Relaxed structures from a DFT study of these cases:
- an inhibitor layer of 1,2,4-triazole (bound by triazole + NH2* → C2H2N3* + NH3) on amorphous Si3N4 with 4.3 NH2 and 4.3 NH per nm²
- a full inhibitor layer of 1,2,4-triazole (bound by triazole + NH2* → C2H2N3* + NH3) on amorphous Si3N4 with 4.3 NH2 and 4.3 NH per nm²

They can include metastable forms and reference structures, such as a clean host or a free molecule. Learned potentials proposed many of the starting structures, and made any amorphous part.

A slab (C6H28N52Si31), relaxed in r2SCAN+rVV10 with the first 39 atoms held:
117
Lattice="10.7284 0 0 0.5929 10.8538 0 0 0 27.5" pbc="T T F"
H 2.188 4.547 6
H 5.754 2.33 6.18
H 10.494 4.261 6.169
H 3.997 7.335 6.398
H 6.981 8.052 6.417
H 3.483 2.948 6.589
H 6.258 10.457 6.727
H 5.228 4.859 6.786
Si 1.007 4.577 6.898
H 1.956 8.568 7.009
H 10.335 1.802 7.178
N 3.734 6.919 7.282
Si 5.192 1.868 7.478
N 3.711 2.662 7.536
N 8.811 6.255 7.483
H 2.967 10.382 7.474
N 5.474 0.144 7.553
H 8.732 0.884 7.605
H 11.187 8.916 7.608
N 0.959 6.191 7.706
Si 7.428 7.49 7.714
N 8.138 0.096 7.828
Si 4.791 5.75 7.882
Si 2.231 7.385 7.867
N 10.335 8.554 8.019
N 1.193 3.546 8.275
Si 10.277 6.88 8.401
N 3.258 10.443 8.433
Si 10.619 2.415 8.501
N 6.178 6.616 8.522
Si 6.697 0.455 8.707
N 6.376 2.136 8.839
Si 2.889 3.427 8.774
Si 9.291 9.658 8.783
Si 8.696 4.95 8.914
N 7.897 8.588 8.904
N 9.094 3.269 8.985
N 3.942 4.813 9.137
N 2.371 7.853 9.543
Si 2.261 0.797 9.613
N 0.54 1.139 9.562
Si 3.487 9.261 9.631
Si 7.5 3.023 9.844
N 9.8 5.958 9.788
N 7.273 4.736 9.889
N 3.07 2.267 10.003
N 4.982 8.632 10.021
Si 6.642 8.918 10.038
Si 6.426 6.195 10.213
N 7.1 10.532 10.342
N 9.642 10.53 10.316
Si 3.93 5.1 10.825
N 3.43 10.562 10.798
Si 10.528 0.263 10.898
Si 1.955 7.082 11.109
N 7.064 7.579 11.07
N 5.017 6.292 11.248
N 2.307 5.352 11.295
N 7.793 2.444 11.46
Si 10.022 5.756 11.451
Si 8.419 10.364 11.515
Si 3.662 2.455 11.622
N 4.637 3.799 11.601
Si 4.691 7.946 11.632
N 0.97 9.677 11.603
N 11.096 7.064 11.749
N 10.508 4.124 11.853
N 3.031 7.996 12.149
N 4.741 1.27 12.229
Si 4.385 10.707 12.245
N 10.498 1.351 12.278
Si 9.42 2.758 12.319
Si 1.433 4.251 12.338
Si 10.636 8.585 12.437
N 8.955 8.881 12.368
H 5.123 3.992 12.476
N 8.686 6.007 12.5
Si 7.95 7.521 12.492
Si 6.452 1.775 12.563
N 2.218 2.723 12.585
N 5.283 9.278 12.592
N 7.38 0.388 12.919
Si 2.137 9.368 12.85
Si 1.298 1.39 13.201
N 2.951 10.834 13.296
H 8.808 5.515 13.379
H 5.587 9.201 13.558
H 7.797 10.633 13.714
N 6.178 2.91 13.816
N 9.01 3.145 13.939
N 1.415 5.073 13.937
N 0.857 8.823 13.876
N 7.077 7.501 14.047
H 6.34 5.495 14.138
H 7.009 3.318 14.23
H 3.436 5.696 14.255
H 9.692 3.754 14.396
H 8.795 2.365 14.546
H 5.452 2.704 14.489
C 2.424 5.645 14.627
C 6.404 6.467 14.608
H 0.96 8.178 14.647
N 11.006 5.191 14.688
N 0.861 1.7 14.881
N 6.973 8.579 14.891
H 9.959 0.374 15.276
C 10.674 1.083 15.668
N 1.659 2.479 15.679
C 0.692 5.822 15.773
N 2.01 6.134 15.781
N 5.872 6.805 15.764
C 6.248 8.102 15.891
H 10.745 6.064 16.58
H 5.986 8.715 16.74
N 0.079 1.444 16.927
C 1.139 2.296 16.877
H 1.537 2.799 17.745
